Relaxed point defects in TiCu4S4 (P-43m)

Each is one defect in a periodic cell, named by the atoms that it adds and removes. Nearby atoms may have rearranged, and its site needn't be the most stable one. Unless it was free, the lattice is the bulk crystal's, which may come from another functional.

P in place of one S atom (Cu32PS31Ti8, charge +1), loosely relaxed in r2SCAN:
72
Lattice="10.7369 0 0 0 10.7369 0 0 0 10.7369" pbc="T T T"
Cu 8.064 0.009 0.013
Cu 5.359 2.692 0.008
Cu 10.667 2.684 0.019
Ti 0.008 5.371 0.038
Cu 2.687 5.368 0.002
Ti 5.37 5.382 0.012
Cu 8.047 5.374 0.002
Cu 5.356 8.062 0.001
Cu 2.646 0.104 0.074
S 6.701 1.336 1.336
P 1.297 1.359 1.35
S 4.04 4.046 1.342
S 9.38 4.054 1.347
S 6.693 6.716 1.336
S 4.016 9.439 1.319
S 9.398 9.384 1.326
S 1.338 6.7 1.35
Cu 2.672 2.585 2.592
Cu 5.358 0.005 2.69
Cu 10.66 0.067 2.68
Cu 8.046 2.691 2.692
Cu 0 5.374 2.7
Cu 5.366 5.377 2.691
Cu 2.698 8.061 2.691
Cu 8.056 8.059 2.684
S 4.039 1.341 4.043
S 1.336 4.042 4.041
S 6.693 4.045 4.047
S 4.031 6.712 4.044
S 6.69 9.412 4.038
S 1.307 9.454 4
S 9.369 1.354 4.068
S 9.403 6.706 4.052
Ti -0.001 0.04 5.377
Cu 2.685 0.001 5.366
Ti 5.37 0.008 5.38
Cu 0.002 2.702 5.378
Cu 5.365 2.685 5.378
Ti 0.002 5.372 5.373
Cu 2.685 5.376 5.377
Ti 5.363 5.372 5.375
Cu 8.046 5.378 5.38
Cu 5.365 8.059 5.373
Cu 10.736 8.078 5.364
Cu 8.042 10.735 5.377
S 1.335 1.346 6.704
S 6.694 1.336 6.715
S 4.032 4.044 6.711
S 9.403 4.05 6.708
S 1.324 6.711 6.707
S 6.692 6.708 6.708
S 4.031 9.411 6.7
S 9.401 9.417 6.692
Cu 0.007 10.73 8.045
Cu 5.359 0 8.056
Cu 2.698 2.687 8.056
Cu 8.055 2.679 8.064
Cu 0 5.367 8.074
Cu 5.365 5.373 8.06
Cu 2.696 8.053 8.055
Cu 8.064 8.056 8.06
S 4.031 1.329 9.422
S 9.399 1.317 9.389
S 1.319 4.011 9.437
S 6.691 4.04 9.413
S 4.033 6.701 9.411
S 9.403 6.686 9.417
S 1.349 9.385 9.39
S 6.702 9.411 9.408
Ti 5.387 0.006 10.735
Cu 0.006 8.036 10.733
Ti 0.009 10.696 10.711

P in place of one S atom (Cu32PS31Ti8, charge +3), loosely relaxed in r2SCAN:
72
Lattice="10.7369 0 0 0 10.7369 0 0 0 10.7369" pbc="T T T"
Ti 5.33 0.001 -0.001
Cu 8.001 0.009 0.007
Ti 10.665 0.012 0.019
Cu 5.345 2.685 0.002
Cu 10.727 2.717 0.004
Ti 0.019 5.398 0.026
Cu 2.688 5.376 0.001
Ti 5.382 5.361 0.008
Cu 0.001 8.057 0.011
Cu 5.361 8.059 0.009
Cu 2.633 0.082 0.071
S 6.662 1.339 1.338
S 4.018 4.049 1.341
S 9.403 4.045 1.343
S 6.692 6.71 1.335
S 3.991 9.425 1.333
P 1.256 1.383 1.385
S 1.333 6.718 1.355
S 9.359 9.41 1.354
Cu 2.649 2.595 2.601
Cu 5.347 0 2.684
Cu 10.725 0.005 2.719
Cu 8.044 2.686 2.687
Cu 0.001 5.375 2.687
Cu 5.365 5.368 2.679
Cu 2.693 8.055 2.694
Cu 8.048 8.051 2.681
S 4.021 1.34 4.048
S 9.403 1.342 4.044
S 1.345 4.047 4.046
S 6.691 4.037 4.036
S 4.042 6.704 4.02
S 1.329 9.418 4.039
S 6.69 9.403 4.038
S 9.399 6.705 4.052
Ti 0.018 0.026 5.399
Cu 2.689 0.002 5.375
Ti 5.383 0.005 5.363
Cu 8.062 -0.001 5.373
Cu 0 2.687 5.375
Cu 5.366 2.677 5.367
Ti 0.003 5.363 5.363
Cu 2.699 5.386 5.386
Ti 5.366 5.366 5.368
Cu 8.044 5.37 5.368
Cu 5.359 8.044 5.379
Cu 10.725 8.069 5.368
S 6.694 1.337 6.709
S 1.333 1.355 6.717
S 4.041 4.02 6.704
S 9.398 4.053 6.704
S 1.306 6.717 6.715
S 6.715 6.703 6.702
S 4.028 9.432 6.711
S 9.401 9.414 6.706
Cu 3.45 7.285 7.285
Cu 5.358 5.379 8.044
Cu 0.001 0.012 8.06
Cu 5.362 0.009 8.056
Cu 2.691 2.694 8.054
Cu 8.049 2.68 8.054
Cu 10.724 5.37 8.067
Cu 8.058 8.061 8.064
S 3.997 1.335 9.417
S 9.364 1.354 9.411
S 1.328 4.042 9.413
S 6.689 4.04 9.402
S 4.03 6.711 9.433
S 9.403 6.706 9.413
S 6.67 9.409 9.406
S 1.278 9.47 9.471
Cu 8.063 5.374 10.734

P in place of one S atom (Cu32PS31Ti8, charge +2, atomic moments summing to 0.9 μB), loosely relaxed in r2SCAN:
72
Lattice="10.7369 0 0 0 10.7369 0 0 0 10.7369" pbc="T T T"
Ti 5.378 0.012 0.007
Cu 8.067 0.012 0.012
Cu 5.36 2.695 0.009
Cu 10.695 2.68 0.012
Ti 0.009 5.371 0.033
Cu 2.69 5.372 0.002
Ti 5.369 5.378 0.006
Cu 8.046 5.371 0.003
Cu 10.736 8.035 0.002
Cu 5.357 8.064 0
Cu 2.645 0.097 0.076
S 6.699 1.339 1.337
S 4.031 4.043 1.345
S 9.391 4.043 1.342
S 1.337 6.703 1.348
S 6.689 6.718 1.335
S 4.013 9.44 1.325
S 9.398 9.392 1.332
P 1.292 1.363 1.36
Cu 2.663 2.598 2.606
Cu 5.36 0.008 2.693
Cu 10.692 0.03 2.68
Cu 8.047 2.69 2.691
Cu 5.363 5.38 2.685
Cu 10.734 5.372 2.697
Cu 2.698 8.057 2.688
Cu 8.055 8.057 2.678
S 4.032 1.343 4.042
S 9.388 1.346 4.048
S 1.337 4.048 4.046
S 6.692 4.042 4.041
S 4.03 6.715 4.042
S 1.322 9.437 4.016
S 6.693 9.41 4.036
S 9.401 6.708 4.052
Ti 0.005 0.034 5.378
Cu 2.689 0.003 5.371
Ti 5.369 0.001 5.378
Cu 8.043 0.003 5.372
Cu -0.001 2.7 5.373
Cu 5.362 2.681 5.379
Cu 2.688 5.381 5.38
Ti 5.363 5.365 5.367
Cu 8.042 5.379 5.379
Ti 10.734 5.376 5.377
Cu 5.364 8.055 5.375
Cu 10.734 8.077 5.368
S 1.334 1.347 6.704
S 6.69 1.337 6.716
S 4.03 4.043 6.714
S 9.4 4.053 6.71
S 1.325 6.713 6.709
S 6.692 6.709 6.708
S 4.03 9.409 6.706
S 9.398 9.42 6.691
Cu 0 0.001 8.043
Cu 5.358 0.001 8.058
Cu 2.698 2.687 8.054
Cu 8.053 2.676 8.059
Cu 0 5.37 8.075
Cu 5.364 5.376 8.056
Cu 2.687 8.054 8.057
Cu 8.06 8.056 8.059
S 4.022 1.332 9.427
S 9.399 1.33 9.394
S 1.326 4.019 9.429
S 6.692 4.04 9.41
S 4.032 6.707 9.41
S 9.399 6.687 9.419
S 1.339 9.386 9.388
S 6.704 9.417 9.414
Ti 0.012 10.693 10.701

P in place of one S atom (Cu64PS63Ti16, charge -1), relaxed in r2SCAN:
144
Lattice="10.7369 10.7369 0 10.7369 0 -10.7369 0 10.7369 -10.7369" pbc="T T T"
Ti 10.749 10.751 -21.462
P 12.078 12.08 -20.133
S 14.783 14.783 -20.141
S 17.438 17.437 -20.143
S 20.123 20.124 -20.139
Cu 13.359 13.38 -18.858
Cu 10.756 10.763 -18.809
Cu 16.107 16.107 -18.789
Cu 18.795 18.796 -18.793
S 12.064 9.408 -17.433
S 9.406 12.066 -17.432
S 14.783 12.07 -17.428
S 12.069 14.784 -17.427
S 17.437 14.777 -17.434
S 14.776 17.437 -17.434
S 20.145 17.435 -17.433
S 17.436 20.145 -17.433
Ti 10.736 5.37 -16.106
Cu 10.742 8.054 -16.103
Cu 8.054 10.741 -16.103
Ti 10.733 10.735 -16.115
Cu 13.421 10.736 -16.107
Ti 16.105 10.741 -16.106
Cu 10.736 13.422 -16.106
Cu 16.106 13.423 -16.103
Cu 13.422 16.107 -16.102
Ti 16.106 16.107 -16.105
Cu 18.79 16.105 -16.104
Cu 16.106 18.79 -16.104
S 12.07 6.7 -14.775
S 9.404 9.405 -14.773
S 14.773 9.406 -14.775
S 6.7 12.069 -14.774
S 12.068 12.068 -14.777
S 17.437 12.067 -14.774
S 9.406 14.774 -14.774
S 14.776 14.776 -14.774
S 20.145 14.777 -14.775
S 12.068 17.437 -14.773
S 17.438 17.437 -14.774
S 14.778 20.145 -14.775
Cu 10.742 5.369 -13.421
Cu 8.054 8.054 -13.422
Cu 13.422 8.053 -13.422
Cu 5.37 10.741 -13.421
Cu 10.738 10.737 -13.424
Cu 16.106 10.734 -13.422
Cu 8.052 13.423 -13.422
Cu 13.42 13.421 -13.424
Cu 18.795 13.419 -13.417
Cu 10.736 16.106 -13.421
Cu 16.106 16.105 -13.422
Cu 13.418 18.796 -13.416
S 12.065 4.042 -12.067
S 9.404 6.701 -12.069
S 14.774 6.7 -12.068
S 6.702 9.404 -12.069
S 12.068 9.407 -12.067
S 17.432 9.405 -12.069
S 4.041 12.065 -12.068
S 9.407 12.068 -12.067
S 14.776 12.069 -12.067
S 20.123 12.069 -12.088
S 6.7 14.774 -12.067
S 12.069 14.776 -12.067
S 17.436 14.778 -12.066
S 9.405 17.433 -12.069
S 14.778 17.435 -12.066
S 12.071 20.125 -12.086
Cu 10.758 2.668 -10.715
Ti 5.37 5.37 -10.738
Cu 8.054 5.369 -10.731
Ti 10.733 5.362 -10.741
Cu 13.421 5.366 -10.737
Ti 16.106 5.371 -10.735
Cu 5.37 8.054 -10.731
Cu 10.738 8.051 -10.735
Cu 16.106 8.054 -10.737
Ti 5.361 10.734 -10.741
Cu 8.051 10.737 -10.735
Ti 10.736 10.737 -10.739
Cu 13.423 10.736 -10.735
Ti 16.11 10.737 -10.738
Cu 18.794 10.73 -10.741
Cu 2.667 10.758 -10.712
Cu 5.368 13.422 -10.737
Cu 10.738 13.423 -10.735
Cu 16.108 13.421 -10.733
Cu 8.054 16.105 -10.737
Ti 10.737 16.111 -10.738
Cu 13.422 16.107 -10.733
Cu 10.732 18.795 -10.741
S 9.406 4.042 -9.408
S 6.7 6.699 -9.404
S 12.068 6.697 -9.406
S 4.041 9.406 -9.408
S 9.407 9.406 -9.406
S 14.776 9.406 -9.405
S 6.698 12.068 -9.406
S 12.068 12.067 -9.406
S 17.439 12.066 -9.408
S 9.407 14.776 -9.405
S 14.775 14.775 -9.404
S 12.067 17.439 -9.408
Cu 8.06 2.683 -8.056
Cu 5.37 5.369 -8.052
Cu 10.736 5.366 -8.053
Cu 2.681 8.061 -8.056
Cu 8.052 8.053 -8.052
Cu 13.42 8.051 -8.054
Cu 5.366 10.736 -8.053
Cu 10.738 10.736 -8.052
Cu 16.108 10.739 -8.054
Cu 8.05 13.421 -8.054
Cu 13.421 13.422 -8.053
Cu 10.74 16.107 -8.054
S 6.7 4.038 -6.699
S 4.038 6.7 -6.699
S 9.406 6.7 -6.7
S 6.7 9.407 -6.7
S 12.069 9.407 -6.697
S 9.407 12.069 -6.698
S 14.776 12.069 -6.698
S 12.069 14.775 -6.698
Ti 5.37 0 -5.369
Cu 5.37 2.686 -5.366
Cu 2.686 5.369 -5.366
Ti 5.368 5.369 -5.37
Cu 8.053 5.369 -5.367
Ti 10.739 5.371 -5.368
Cu 5.369 8.053 -5.367
Cu 10.735 8.054 -5.366
Cu 8.053 10.735 -5.366
Ti 10.736 10.738 -5.365
Cu 13.421 10.739 -5.365
Cu 10.74 13.421 -5.365
S 4.038 4.038 -4.037
S 6.7 6.699 -4.038
S 9.404 9.404 -4.042
S 12.067 12.066 -4.035
Cu 2.681 2.683 -2.678
Cu 5.369 5.368 -2.685
Cu 8.054 8.055 -2.683
Cu 10.731 10.73 -2.681

P in place of one S atom (Cu64PS63Ti16, atomic moments summing to 0.8 μB), loosely relaxed in r2SCAN:
144
Lattice="10.7369 10.7369 0 10.7369 0 -10.7369 0 10.7369 -10.7369" pbc="T T T"
S 20.142 20.136 -20.163
P 12.068 12.069 -20.143
S 14.775 14.775 -20.139
S 17.441 17.437 -20.145
Cu 13.365 13.355 -18.872
Cu 10.703 10.772 -18.801
Cu 16.106 16.106 -18.793
Cu 18.801 18.797 -18.801
S 12.057 9.422 -17.451
S 9.393 12.077 -17.421
S 14.777 12.072 -17.43
S 12.07 14.776 -17.435
S 17.437 14.775 -17.437
S 14.774 17.433 -17.436
S 20.143 17.432 -17.438
S 17.438 20.14 -17.439
Cu 10.735 8.054 -16.107
Cu 8.05 10.735 -16.1
Cu 13.42 10.736 -16.107
Ti 16.105 10.74 -16.107
Ti 10.739 10.75 -16.104
Cu 10.741 13.426 -16.101
Cu 16.105 13.422 -16.104
Cu 13.422 16.102 -16.107
Ti 16.101 16.104 -16.109
Cu 18.787 16.105 -16.105
Cu 16.105 18.787 -16.108
S 12.068 6.695 -14.776
S 9.408 9.409 -14.778
S 14.773 9.406 -14.777
S 6.695 12.066 -14.773
S 12.071 12.07 -14.776
S 17.437 12.068 -14.776
S 9.406 14.775 -14.774
S 14.774 14.774 -14.776
S 20.143 14.774 -14.78
S 12.071 17.433 -14.778
S 17.434 17.434 -14.776
S 14.777 20.141 -14.78
Cu 10.737 5.36 -13.418
Cu 8.055 8.049 -13.427
Cu 13.422 8.051 -13.424
Cu 5.362 10.736 -13.422
Cu 10.74 10.738 -13.425
Cu 16.106 10.737 -13.424
Cu 8.055 13.419 -13.424
Cu 13.424 13.422 -13.421
Cu 18.793 13.417 -13.423
Cu 10.736 16.109 -13.423
Cu 16.105 16.102 -13.425
Cu 13.431 18.781 -13.431
S 9.408 6.696 -12.068
S 14.773 6.696 -12.067
S 6.704 9.404 -12.075
S 12.069 9.405 -12.069
S 17.433 9.405 -12.068
S 4.025 12.055 -12.057
S 9.408 12.065 -12.069
S 14.776 12.065 -12.068
S 20.134 12.057 -12.09
S 6.697 14.768 -12.068
S 12.066 14.775 -12.07
S 17.438 14.774 -12.07
S 9.402 17.43 -12.066
S 14.776 17.43 -12.071
S 12.081 20.12 -12.098
S 12.053 4.012 -12.043
Cu 10.704 2.664 -10.69
Cu 8.047 5.375 -10.74
Ti 10.733 5.372 -10.728
Cu 13.418 5.364 -10.738
Ti 16.104 5.369 -10.735
Cu 5.37 8.049 -10.743
Cu 10.738 8.051 -10.736
Cu 16.105 8.051 -10.736
Ti 5.374 10.728 -10.741
Cu 8.054 10.734 -10.738
Ti 10.736 10.736 -10.74
Cu 13.422 10.736 -10.736
Ti 16.106 10.736 -10.739
Cu 18.789 10.741 -10.738
Cu 2.661 10.767 -10.68
Cu 5.363 13.418 -10.737
Cu 10.737 13.42 -10.737
Cu 16.107 13.42 -10.737
Cu 8.05 16.102 -10.737
Ti 10.734 16.105 -10.739
Cu 13.42 16.104 -10.737
Ti 16.104 16.104 -10.741
Cu 10.742 18.785 -10.748
S 9.387 4.056 -9.406
S 6.695 6.701 -9.408
S 12.069 6.697 -9.406
S 4.042 9.4 -9.411
S 9.407 9.405 -9.408
S 14.775 9.405 -9.408
S 6.698 12.064 -9.41
S 12.067 12.065 -9.409
S 17.436 12.068 -9.407
S 9.405 14.772 -9.408
S 14.774 14.772 -9.41
S 12.067 17.434 -9.411
Cu 8.054 2.686 -8.057
Cu 5.368 5.366 -8.056
Cu 10.739 5.368 -8.052
Cu 2.684 8.05 -8.053
Cu 8.054 8.05 -8.055
Cu 13.422 8.052 -8.053
Cu 5.363 10.739 -8.054
Cu 10.737 10.736 -8.054
Cu 16.106 10.736 -8.056
Cu 8.051 13.418 -8.056
Cu 13.422 13.418 -8.056
Cu 10.738 16.104 -8.057
S 6.7 4.037 -6.701
S 4.039 6.698 -6.699
S 9.406 6.697 -6.701
S 6.696 9.406 -6.706
S 12.066 9.403 -6.699
S 9.405 12.065 -6.7
S 14.775 12.064 -6.701
S 12.067 14.772 -6.702
Cu 5.369 2.683 -5.37
Cu 2.685 5.366 -5.37
Ti 5.37 5.369 -5.371
Cu 8.053 5.368 -5.368
Ti 10.739 5.369 -5.371
Cu 10.737 8.05 -5.366
Cu 5.37 8.053 -5.368
Cu 8.05 10.735 -5.37
Ti 10.733 10.735 -5.371
Cu 13.42 10.736 -5.368
Ti 16.103 10.734 -5.374
Cu 10.738 13.418 -5.368
Ti 10.735 16.101 -5.374
S 4.038 4.037 -4.038
S 6.7 6.699 -4.039
S 9.401 9.403 -4.048
S 12.067 12.063 -4.04
Cu 2.683 2.684 -2.685
Cu 5.37 5.368 -2.685
Cu 8.054 8.053 -2.685
Cu 10.735 10.725 -2.697
Ti 10.752 10.728 -0.033
